Relaxed structures from a DFT study of a regular In-O bond near the interface of amorphous Al2O3 on amorphous InGaZn4O7

They can include metastable forms and reference structures, such as a clean host or a free molecule. Learned potentials proposed many of the starting structures, and made any amorphous part.

A reaction's end (Al52Ga11H2In11O156Zn44), relaxed in r2SCAN:
276
Lattice="11 0 0 0 11 0 0 0 25.5228" pbc="T T T"
Zn 0.535 1.316 0.078
O 5.569 3.924 0.139
O 8.569 7.755 0.153
Al 10.652 4.588 0.375
Zn 2.175 7.019 0.433
Zn 5.054 8.644 0.359
Ga 6.611 0.503 0.49
Zn 10.494 7.871 0.488
In 7.571 5.84 0.629
O 7.005 9.738 0.551
O 3.164 9.027 0.748
H 3.373 10.711 1.183
O 3.389 0.688 1.263
Zn 8.658 2.24 1.378
O 3.048 5.681 1.428
O 5.992 7.24 1.353
H 3.269 3.05 1.643
O 10.479 1.51 1.763
O 7.934 3.951 2.037
O 6.799 1.403 2.067
O 0.889 7.587 2.103
In 7.728 8.461 2.109
O 10.898 4.464 2.15
In 5.907 3.382 2.313
O 3.838 2.864 2.404
Zn 4.491 6.609 2.409
O 8.583 6.567 2.513
Zn 1.389 5.677 2.591
Zn 2.332 8.901 2.667
Zn 10.711 10.872 2.773
O 9.547 9.33 2.922
Ga 2.984 1.025 3.076
O 1.632 10.641 3.136
Zn 0.28 2.743 3.203
O 5.077 5.073 3.363
Zn 10.542 7.732 3.599
O 3.81 7.999 3.629
O 6.946 9.634 3.621
In 8.958 4.867 3.683
O 4.396 0.183 3.882
Zn 6.312 0.734 3.879
O 2.001 2.327 4.048
O 5.735 2.648 4.367
In 3.54 3.834 4.449
O 2.05 5.454 4.419
Zn 5.3 9.006 4.482
Ga 8.636 10.035 4.58
O 10.167 3.371 4.728
O 10.258 0.171 4.765
O 0.975 8.384 4.899
Zn 5.741 5.836 4.971
O 10.074 6.294 4.958
Zn 2.66 7.305 5.102
Zn 1.037 10.351 5.152
O 7.673 0.442 5.371
O 7.618 5.133 5.357
In 0.448 4.823 5.72
O 6.343 7.483 5.651
O 8.974 8.609 5.696
Zn 4.239 0.533 5.769
Zn 9.421 1.587 5.916
Ga 8.109 6.927 5.962
O 4.609 4.631 6.068
In 6.477 3.291 6.217
O 5.063 9.804 6.221
O 2.399 0.196 6.253
In 10.765 7.945 6.634
O 1.803 3.601 6.722
Zn 1.496 1.704 6.896
O 3.279 7.734 6.868
Zn 6.636 10.845 6.927
O 5.385 1.497 7.042
O 8.203 2.481 7.17
Zn 5.346 8.226 7.321
O 0.596 6.155 7.431
Zn 2.764 9.587 7.469
O 10.713 1.499 7.575
O 0.756 9.448 7.579
O 8.806 6.976 7.74
Zn 4.649 5.125 7.951
O 6.233 4.064 8.228
Zn 2.345 6.789 8.245
O 6.766 9.624 8.429
Zn 9.721 2.893 8.54
O 5.584 6.758 8.547
Zn 4.229 1.199 8.579
Ga 1.963 3.826 8.558
Zn 0.073 10.89 8.644
Zn 6.997 2.369 8.799
O 2.584 2.135 8.947
Zn 7.276 5.645 8.89
Zn 10.254 5.742 8.937
O 3.87 10.302 8.931
O 3.115 5.12 9.151
In 8.372 8.547 9.196
O 8.786 4.51 9.332
O 0.38 4.015 9.444
O 9.533 10.188 9.705
O 5.697 1.411 9.935
O 2.394 7.728 9.876
O 8.578 2.074 10.076
Zn 5.702 10.25 10.079
O 10.435 7.165 10.249
O 1.18 10.991 10.273
O 7.525 7.099 10.429
Zn 5.509 7.297 10.399
In 2.854 9.626 10.699
Ga 8.573 0.408 10.834
In 2.159 1.718 11.004
Ga 1.079 7.283 11.049
Ga 8.435 3.709 11.098
Zn 3.47 5.133 11.209
O 6.612 3.931 11.332
O 4.776 8.863 11.259
O 7.197 10.365 11.333
Ga 5.428 2.493 11.386
Zn 0.415 4.422 11.39
Zn 10.8 10.02 11.411
O 3.736 3.219 11.595
Zn 8.984 6.959 11.734
O 3.501 0.332 11.818
O 9.609 4.965 11.841
O 4.938 6.157 11.949
O 1.193 8.828 12.041
O 1.703 5.794 12.052
O 9.778 0.444 12.21
O 0.733 2.685 12.173
O 9.398 8.656 12.647
Zn 6.476 5.326 12.759
O 8.451 2.667 12.877
Zn 4.734 7.858 12.983
Zn 7.742 9.591 13.012
O 5.654 1.628 13.117
Ga 10.182 2.016 13.139
Al 4.134 0.554 13.418
O 8.002 6.249 13.608
Zn 0.011 8.594 13.681
Zn 9.668 5.308 13.796
O 3.011 7.553 13.88
Zn 4.293 3.301 13.972
Al 2.004 6.096 14.008
Ga 7.107 2.441 14.104
Zn 1.579 2.701 14.142
O 6.336 8.329 14.102
O 2.714 4.453 14.224
O 0.224 6.686 14.236
O 3.205 1.687 14.289
O 6.17 4.088 14.31
O 4.227 10.002 14.329
O 0.203 1.276 14.427
O 10.522 3.747 14.378
O 7.212 10.639 14.595
O 1.234 9.638 14.815
Al 2.856 8.945 14.937
Al 7.574 7.332 14.963
Al 5.785 9.773 15.241
Al 0.372 0.008 15.54
O 7.78 1.899 15.756
O 9.037 7.851 15.844
O 9.718 10.443 15.947
Al 8.13 0.196 15.958
Al 5.883 4.773 16.034
O 4.359 5.722 15.985
O 1.842 6.039 15.995
O 4.583 3.261 16.14
Al 10.749 3.78 16.096
Al 2.977 4.442 16.12
Al 0.2 6.724 16.064
O 1.49 3.265 16.25
O 6.871 6.362 16.241
O 5.324 0.179 16.543
O 10.089 5.432 16.564
O 3.179 8.461 16.594
O 6.339 8.902 16.685
O 7.365 4.143 16.961
Al 9.74 8.988 16.958
O 0.937 0.505 17.051
Al 4.825 1.799 17.096
O 0.339 8.216 17.071
O 9.844 2.849 17.214
Al 3.483 6.521 17.366
Al 1.616 1.989 17.509
Al 7.937 2.539 17.524
Al 8.481 5.413 17.471
O 7.734 0.016 17.706
Al 6.408 7.476 17.789
Al 1.927 8.707 17.848
O 3.074 4.745 17.901
O 3.281 1.543 17.951
Al 6.068 10.261 17.961
O 6.144 2.33 18.229
O 5.002 6.582 18.417
O 7.745 6.604 18.58
O 2.401 7.215 18.606
O 9.495 9.445 18.661
O 1.081 2.939 18.902
O 2.227 10.074 18.899
O 9.145 4.586 19.019
O 8.782 1.905 19.085
Al 10.179 3.101 19.053
O 6.007 8.834 19.063
Al 8.933 0.142 19.21
O 5.085 0.129 19.326
Al 3.329 0.392 19.314
Al 2.497 4.181 19.427
Al 5.685 3.061 19.758
Al 5.204 5.916 20.04
Al 10.032 8.504 20.043
O 3.876 3.084 20.084
O 6.437 4.649 20.058
O 1.158 5.282 20.065
Al 8.197 5.613 20.117
O 0.756 8.425 20.176
O 10.697 0.266 20.272
Al 2.045 6.958 20.317
O 9.369 6.982 20.426
Al 5.055 8.619 20.529
Al 1.209 10.162 20.483
O 7.755 10.804 20.528
O 3.592 5.562 20.619
Al 6.103 0.331 20.857
O 2.495 0.43 20.908
O 10.478 3.093 20.889
O 3.342 8.291 20.941
O 5.75 2.018 21.206
O 5.889 7.139 21.152
Al 0.605 4.331 21.409
Al 10.67 1.497 21.61
O 9.539 9.175 21.625
O 5.301 9.96 21.633
Al 4.066 2.665 21.867
O 8.422 5.52 21.991
O 2.248 3.736 22.065
O 1.864 6.622 22.127
Al 9.06 7.271 22.151
Al 8.421 10.465 22.191
O 0.947 10.048 22.425
O 9.195 1.126 22.474
Al 3.312 5.333 22.486
Al 2.187 0.382 22.739
Al 3.036 8.028 22.714
O 4.7 4.065 22.84
O 0.931 1.751 22.859
O 6.85 0.259 22.951
O 3.726 1.341 23.04
O 10.852 4.774 22.966
Al 6.029 7.169 23.035
O 7.671 7.929 22.966
O 4.261 6.79 23.136
O 10.457 7.46 23.247
Al 8.989 4.557 23.321
O 7.578 3.353 23.361
Al 10.594 9.272 23.382
O 3.379 9.726 23.425
Al 5.171 10.356 23.379
Al 7.881 1.626 23.525
Al 0.845 6.346 23.654
Al 1.58 3.335 23.826
O 8.975 9.946 23.878
Al 6.081 4.2 23.958
O 2.297 5.096 24.081
O 5.813 8.776 24.095
O 6.591 5.856 24.151
O 1.988 7.806 24.212
Al 7.725 8.871 24.54
O 1.989 0.317 24.719
Al 2.086 9.506 24.846
O 5.109 0.372 24.932
Al 3.549 1.242 24.993
O 2.856 2.82 25.08
O 0.287 3.166 25.093
O 9.073 4.768 25.094
O 0.286 9.436 25.108
O 8.01 1.447 25.247
O 0.349 6.137 25.43
Zn 3.671 4.542 25.485

A reaction's end (Al52Ga11H2In11O156Zn44), relaxed in r2SCAN:
276
Lattice="11 0 0 0 11 0 0 0 25.5228" pbc="T T T"
Al 3.596 1.359 0.031
Zn 0.418 1.224 0.119
O 5.514 3.893 0.167
O 8.555 7.764 0.164
Al 10.571 4.644 0.35
Zn 2.187 7.05 0.393
Zn 5.051 8.644 0.369
Ga 6.642 0.505 0.497
Zn 10.495 7.931 0.464
O 6.998 9.739 0.566
In 7.514 5.831 0.676
O 3.179 8.908 0.781
H 1.443 3.269 0.9
Zn 8.616 2.278 1.448
O 3.052 5.727 1.379
O 5.979 7.235 1.408
O 10.405 1.508 1.814
O 3.886 1.829 1.75
H 2.709 2.807 1.796
O 1.837 3.314 1.813
O 7.75 3.955 2.046
O 6.851 1.349 2.111
O 10.657 4.584 2.135
O 0.876 7.57 2.086
In 7.742 8.467 2.114
In 5.728 3.195 2.291
Zn 4.483 6.53 2.413
Zn 1.389 5.582 2.517
O 8.543 6.583 2.564
Zn 2.371 8.851 2.642
Zn 10.749 10.873 2.809
O 9.575 9.326 2.943
O 1.693 10.627 3.058
Ga 3.082 0.86 3.182
Zn 0.403 2.738 3.166
O 4.838 4.847 3.322
Zn 10.53 7.667 3.549
In 8.97 4.805 3.596
O 3.813 7.907 3.647
O 6.989 9.598 3.658
Zn 6.361 0.628 3.882
O 4.476 10.928 3.874
O 2.241 2.229 4.137
O 5.576 2.504 4.378
O 1.972 5.412 4.411
Zn 5.311 8.932 4.451
Ga 8.683 9.996 4.6
O 10.264 3.324 4.679
In 3.449 3.797 4.734
O 10.324 0.13 4.794
Zn 5.771 5.703 4.81
O 0.949 8.333 4.874
O 9.977 6.279 5
Zn 2.625 7.254 5.079
O 7.604 4.981 5.259
Zn 1.038 10.274 5.263
O 7.731 0.429 5.371
O 6.371 7.342 5.544
In 0.402 4.803 5.729
Zn 4.339 0.445 5.766
O 8.942 8.608 5.78
Zn 9.487 1.566 5.904
Ga 8.148 6.832 5.885
O 4.695 4.644 6.111
O 2.487 0.155 6.236
In 6.509 3.219 6.182
O 5.171 9.719 6.229
In 10.754 7.911 6.618
O 1.879 3.598 6.675
O 3.284 7.705 6.837
Zn 1.587 1.664 6.912
Zn 6.727 10.776 6.932
O 5.452 1.439 7.046
O 8.26 2.458 7.148
Zn 5.372 8.106 7.235
O 0.605 6.132 7.42
O 0.762 9.479 7.466
Zn 2.81 9.549 7.473
O 10.787 1.5 7.562
O 8.779 6.872 7.712
Zn 4.72 5.085 7.998
O 6.298 4.022 8.211
Zn 2.38 6.756 8.224
Zn 9.756 2.859 8.535
Ga 2.012 3.811 8.535
O 5.625 6.739 8.539
O 6.841 9.624 8.466
Zn 4.277 1.165 8.574
Zn 0.091 10.868 8.624
Zn 7.037 2.325 8.783
Zn 7.339 5.619 8.842
O 2.618 2.109 8.898
Zn 10.281 5.705 8.938
O 3.898 10.278 8.927
O 3.149 5.111 9.139
In 8.425 8.49 9.16
O 8.829 4.466 9.336
O 0.432 3.996 9.425
O 9.566 10.152 9.696
O 2.368 7.744 9.826
O 5.724 1.392 9.934
O 8.607 2.04 10.066
Zn 5.745 10.217 10.074
O 10.438 7.16 10.218
O 1.208 10.976 10.242
O 7.558 7.069 10.414
Zn 5.558 7.28 10.393
In 2.883 9.61 10.694
Ga 8.591 0.371 10.821
In 2.176 1.706 10.977
Ga 1.084 7.277 11.026
Ga 8.452 3.683 11.092
Zn 3.484 5.118 11.221
O 4.796 8.837 11.25
O 6.63 3.911 11.333
Ga 5.439 2.478 11.379
Zn 0.433 4.405 11.381
Zn 10.83 10.013 11.394
O 7.202 10.378 11.367
O 3.739 3.198 11.541
Zn 8.995 6.949 11.736
O 3.507 0.319 11.817
O 9.627 4.95 11.832
O 4.957 6.144 11.941
O 1.713 5.791 12.03
O 1.21 8.815 12.029
O 9.805 0.426 12.193
O 0.748 2.667 12.161
O 9.41 8.645 12.643
Zn 6.489 5.307 12.756
O 8.467 2.65 12.871
Zn 4.751 7.844 12.982
Zn 7.762 9.587 13.027
O 5.653 1.634 13.121
Ga 10.197 1.994 13.127
Al 4.139 0.547 13.417
O 8.01 6.237 13.605
Zn 0.024 8.595 13.673
Zn 9.677 5.293 13.785
O 3.019 7.546 13.87
Zn 4.308 3.287 14.014
Al 2.007 6.091 14.01
Ga 7.12 2.438 14.1
Zn 1.581 2.698 14.143
O 6.348 8.329 14.105
O 2.722 4.449 14.217
O 0.224 6.682 14.219
O 3.206 1.679 14.287
O 6.184 4.085 14.319
O 4.234 9.996 14.329
O 0.209 1.264 14.424
O 10.53 3.739 14.382
O 7.216 10.643 14.604
O 1.241 9.634 14.822
Al 2.864 8.934 14.933
Al 7.579 7.318 14.962
Al 5.792 9.77 15.247
Al 0.37 0.004 15.549
O 7.795 1.905 15.755
O 9.047 7.835 15.839
Al 8.13 0.199 15.971
Al 5.888 4.787 16.04
O 4.346 5.716 15.999
O 1.826 6.033 15.983
Al 0.184 6.728 16.048
O 9.714 10.435 15.954
O 4.58 3.266 16.137
Al 10.749 3.782 16.102
Al 2.965 4.45 16.129
O 1.488 3.271 16.248
O 6.832 6.381 16.232
O 5.317 0.179 16.544
O 10.096 5.43 16.576
O 3.181 8.438 16.587
O 6.354 8.914 16.7
O 7.382 4.163 16.97
Al 9.727 8.979 16.966
O 0.913 0.531 17.057
Al 4.821 1.802 17.087
O 0.33 8.211 17.066
O 9.844 2.867 17.236
Al 3.489 6.514 17.39
Al 1.603 2.009 17.517
Al 7.944 2.545 17.52
Al 8.519 5.4 17.512
O 7.724 0.037 17.718
Al 6.403 7.477 17.794
Al 1.92 8.682 17.827
O 3.273 1.557 17.933
O 3.056 4.745 17.918
Al 6.063 10.266 17.97
O 6.144 2.349 18.198
O 5.003 6.579 18.429
O 7.764 6.622 18.567
O 2.403 7.218 18.622
O 9.466 9.449 18.664
O 1.077 2.952 18.914
O 2.21 10.058 18.854
O 8.764 1.922 19.096
Al 10.18 3.092 19.091
O 9.155 4.596 19.072
O 5.967 8.843 19.079
Al 8.92 0.159 19.235
O 5.068 0.153 19.32
Al 3.31 0.378 19.258
Al 2.485 4.196 19.463
Al 5.713 3.112 19.712
O 6.43 4.705 20.045
O 3.911 3.121 20.096
O 1.12 5.302 20.07
Al 8.17 5.64 20.133
Al 5.172 5.95 20.072
Al 9.989 8.521 20.059
O 0.715 8.432 20.158
O 10.658 0.271 20.263
Al 2.007 6.978 20.33
Al 1.167 10.167 20.428
O 9.331 7.005 20.459
O 3.551 5.598 20.636
Al 5.018 8.665 20.567
O 7.733 10.827 20.554
Al 6.08 0.364 20.85
O 2.425 0.456 20.807
O 10.513 3.043 20.935
O 3.288 8.355 20.979
O 5.867 2.084 21.147
O 5.829 7.176 21.189
Al 0.558 4.367 21.425
O 9.494 9.204 21.639
Al 10.719 1.446 21.67
O 5.271 10.012 21.658
Al 4.214 2.655 21.845
O 8.342 5.565 22.006
O 2.175 3.761 22.055
O 1.808 6.657 22.139
Al 9.004 7.314 22.18
Al 8.379 10.498 22.224
O 0.921 10.104 22.373
O 9.211 1.143 22.523
Al 3.262 5.356 22.501
Al 2.321 0.348 22.605
O 3.924 1.185 22.804
O 4.688 4.102 22.818
Al 2.95 8.089 22.75
O 6.814 0.336 23.003
O 1.021 1.647 22.974
O 10.765 4.81 22.966
O 7.609 7.949 23.004
Al 5.947 7.234 23.082
O 4.181 6.846 23.166
Al 8.922 4.593 23.312
O 10.413 7.51 23.267
O 7.526 3.386 23.371
Al 10.59 9.324 23.374
Al 5.05 10.579 23.389
Al 7.876 1.673 23.549
O 3.241 9.861 23.48
Al 0.794 6.376 23.659
Al 1.627 3.295 23.796
O 8.943 9.962 23.892
Al 6.027 4.225 23.992
O 2.249 5.113 24.081
O 5.729 8.884 24.09
O 6.496 5.894 24.205
O 1.897 7.902 24.222
Al 7.685 8.895 24.555
O 3.003 2.795 24.817
Al 2.1 9.603 25.001
O 5.03 0.431 25.094
O 9.004 4.766 25.085
O 0.266 9.589 25.099
O 0.384 3.202 25.173
O 8.016 1.49 25.273
O 2.138 0.363 25.428
O 0.303 6.171 25.416
Zn 3.608 4.514 25.507

A reaction's end (Al52Ga11H2In11O156Zn44), relaxed in r2SCAN:
276
Lattice="11 0 0 0 11 0 0 0 25.5228" pbc="T T T"
Zn 2.41 6.723 0.03
Zn 0.58 1.323 0.115
O 5.798 4.095 0.186
O 8.544 7.729 0.156
Zn 3.766 4.293 0.259
Zn 4.997 8.694 0.348
Al 10.641 4.6 0.365
Ga 6.58 0.491 0.496
Zn 10.509 7.84 0.514
In 7.442 5.809 0.574
O 7.016 9.741 0.571
O 3.116 8.932 0.708
O 3.201 1.02 1.292
O 5.909 7.267 1.324
Zn 8.669 2.169 1.389
O 3.043 5.725 1.437
H 3.619 1.945 1.483
O 10.508 1.477 1.788
O 3.965 3.191 1.916
O 6.708 1.379 2.086
O 10.882 4.493 2.149
In 7.681 8.408 2.11
O 7.989 3.76 2.212
O 0.727 7.574 2.181
Zn 4.496 6.585 2.437
H 3.188 3.171 2.513
In 5.962 3.395 2.502
Zn 1.385 5.748 2.534
O 8.322 6.44 2.499
Zn 2.29 8.772 2.499
Zn 10.65 10.841 2.81
O 9.476 9.304 2.99
Ga 2.872 0.719 3.101
Zn 0.34 2.786 3.139
O 1.544 10.468 3.185
O 5.014 5.064 3.494
O 3.758 7.982 3.623
O 2.234 2.425 3.698
In 8.993 4.848 3.677
Zn 10.555 7.789 3.719
O 6.904 9.571 3.657
O 4.398 0.063 3.83
Zn 6.318 0.623 3.827
O 2.027 5.45 4.418
O 5.508 2.574 4.491
Zn 5.182 9.058 4.451
Ga 8.601 10.001 4.622
O 10.281 3.365 4.733
In 3.517 3.869 4.743
O 10.248 0.158 4.802
Zn 5.782 5.894 5.009
O 9.978 6.303 4.992
O 0.95 8.332 5.024
Zn 2.645 7.306 5.1
O 7.633 0.441 5.347
Zn 0.987 10.302 5.295
O 7.622 5.063 5.375
Zn 4.342 0.675 5.696
In 0.449 4.861 5.729
O 6.45 7.493 5.705
O 9.009 8.648 5.797
Zn 9.47 1.596 5.909
Ga 8.207 6.891 5.971
O 2.477 0.318 6.117
In 6.51 3.316 6.249
O 4.696 4.708 6.199
O 4.992 9.828 6.232
O 1.918 3.606 6.644
O 3.347 7.729 6.848
In 10.784 7.992 6.78
Zn 6.628 10.831 6.917
Zn 1.563 1.683 7.013
O 5.443 1.51 7.093
O 8.245 2.467 7.154
Zn 5.429 8.209 7.3
Zn 2.967 9.656 7.321
O 0.647 6.156 7.442
O 0.869 9.59 7.467
O 10.757 1.529 7.588
O 8.889 6.979 7.779
Zn 4.728 5.127 8.076
Zn 2.427 6.819 8.234
O 6.296 4.042 8.294
O 6.763 9.607 8.407
Zn 9.744 2.902 8.538
Ga 2.014 3.864 8.516
Zn 4.265 1.218 8.604
O 5.65 6.774 8.586
Zn 0.117 10.907 8.65
Zn 7.032 2.323 8.795
O 2.597 2.148 8.904
Zn 7.322 5.635 8.943
O 3.89 10.33 8.927
Zn 10.293 5.743 8.959
O 3.139 5.143 9.172
In 8.357 8.555 9.227
O 8.836 4.499 9.348
O 0.433 4.021 9.41
O 9.576 10.177 9.67
O 2.392 7.751 9.86
O 5.731 1.394 9.96
O 8.602 2.062 10.071
Zn 5.705 10.251 10.075
O 1.192 0.01 10.282
O 10.47 7.167 10.263
Zn 5.543 7.309 10.43
O 7.558 7.086 10.459
In 2.864 9.639 10.675
Ga 8.604 0.389 10.807
In 2.177 1.734 10.994
Ga 8.454 3.697 11.108
Ga 1.111 7.287 11.062
Zn 3.484 5.135 11.241
O 6.632 3.938 11.337
O 4.782 8.872 11.261
O 7.261 10.279 11.265
Ga 5.447 2.503 11.389
Zn 0.436 4.425 11.37
Zn 10.821 10.018 11.425
O 3.745 3.216 11.546
O 3.52 0.34 11.797
O 9.635 4.955 11.845
Zn 9.023 6.955 11.753
O 4.954 6.162 11.962
O 1.224 8.838 12.044
O 1.722 5.793 12.053
O 9.782 0.44 12.2
O 0.737 2.688 12.156
O 9.429 8.665 12.643
Zn 6.493 5.329 12.768
O 8.459 2.66 12.87
Zn 4.738 7.867 12.99
Zn 7.763 9.59 13.006
O 5.665 1.625 13.109
Ga 10.192 2.013 13.13
Al 4.143 0.549 13.402
O 8.021 6.249 13.605
Zn 0.034 8.591 13.686
Zn 9.683 5.298 13.801
O 3.018 7.548 13.883
Zn 4.307 3.288 14.011
Al 2.014 6.088 14.023
Ga 7.115 2.439 14.102
Zn 1.581 2.697 14.142
O 6.357 8.338 14.084
O 2.718 4.44 14.219
O 0.231 6.679 14.228
O 3.208 1.68 14.266
O 6.176 4.084 14.309
O 4.237 9.998 14.315
O 0.219 1.257 14.401
O 10.523 3.727 14.38
O 7.219 10.655 14.573
O 1.247 9.638 14.816
Al 2.866 8.943 14.938
Al 7.58 7.331 14.96
Al 5.798 9.78 15.23
Al 0.37 0.003 15.533
O 7.787 1.904 15.749
O 9.049 7.835 15.836
O 9.713 10.434 15.926
Al 8.132 0.2 15.951
Al 5.884 4.778 16.033
O 4.346 5.706 15.979
O 1.835 6.027 15.99
O 4.58 3.25 16.132
Al 10.748 3.77 16.1
Al 2.971 4.428 16.126
Al 0.192 6.722 16.059
O 1.488 3.254 16.245
O 6.839 6.371 16.215
O 5.326 0.179 16.529
O 10.092 5.423 16.558
O 3.183 8.453 16.591
O 6.371 8.912 16.668
O 0.914 0.511 17.045
O 7.368 4.147 16.954
Al 9.734 8.985 16.95
Al 4.82 1.793 17.098
O 0.335 8.217 17.055
O 9.837 2.847 17.218
Al 3.478 6.51 17.362
Al 1.607 1.983 17.514
Al 7.929 2.534 17.525
Al 8.498 5.397 17.483
O 7.731 0.04 17.698
Al 6.401 7.475 17.771
Al 1.92 8.699 17.84
O 3.274 1.537 17.941
O 3.072 4.728 17.904
Al 6.072 10.268 17.953
O 6.134 2.339 18.22
O 4.993 6.582 18.402
O 7.737 6.598 18.554
O 2.38 7.198 18.584
O 9.476 9.453 18.645
O 1.075 2.93 18.903
O 2.217 10.074 18.873
O 9.144 4.589 19.026
O 5.987 8.835 19.037
O 8.763 1.916 19.09
Al 10.173 3.095 19.063
Al 8.93 0.153 19.222
O 5.079 0.135 19.316
Al 3.318 0.386 19.306
Al 2.495 4.174 19.442
Al 5.679 3.068 19.753
O 6.423 4.66 20.043
O 1.131 5.269 20.04
Al 5.181 5.921 20.032
Al 10.007 8.517 20.033
O 3.871 3.067 20.098
Al 8.179 5.618 20.112
O 0.731 8.428 20.135
O 10.673 0.274 20.253
Al 2.011 6.946 20.29
O 9.33 7.003 20.407
Al 5.027 8.632 20.503
Al 1.182 10.162 20.458
O 7.74 10.805 20.527
O 3.571 5.556 20.605
Al 6.094 0.334 20.857
O 2.466 0.416 20.884
O 10.47 3.082 20.891
O 3.309 8.298 20.9
O 5.853 7.155 21.131
O 5.773 2.028 21.194
Al 0.584 4.335 21.402
Al 10.664 1.487 21.622
O 9.521 9.19 21.612
O 5.285 9.958 21.618
Al 4.1 2.64 21.881
O 8.403 5.54 21.977
O 2.228 3.763 22.061
O 1.817 6.617 22.083
Al 9.005 7.303 22.128
Al 8.387 10.454 22.203
O 0.91 10.046 22.4
O 9.181 1.12 22.482
Al 3.293 5.339 22.493
Al 2.181 0.345 22.718
Al 2.979 8.052 22.665
O 0.949 1.747 22.846
O 4.701 4.071 22.825
O 7.626 8.006 22.921
O 6.815 0.281 22.956
O 3.798 1.218 22.976
O 10.81 4.774 22.957
Al 5.984 7.236 23.007
O 4.214 6.829 23.121
O 10.391 7.466 23.232
O 7.566 3.363 23.343
Al 8.953 4.581 23.322
Al 10.571 9.276 23.396
O 3.338 9.719 23.406
Al 5.111 10.403 23.36
Al 7.865 1.636 23.527
Al 0.762 6.35 23.597
Al 1.604 3.365 23.808
Al 6.084 4.251 23.928
O 8.954 9.953 23.886
O 6.599 5.909 24.046
O 2.266 5.153 24.077
O 1.898 7.837 24.123
O 5.784 8.817 24.095
Al 7.704 8.874 24.553
O 1.965 0.292 24.71
O 2.992 2.826 24.818
Al 2.052 9.478 24.878
O 5.051 0.335 24.995
Al 3.499 1.185 24.976
O 0.372 3.183 25.138
O 9.042 4.74 25.112
O 0.251 9.433 25.124
O 7.971 1.451 25.259
O 0.341 6.139 25.404
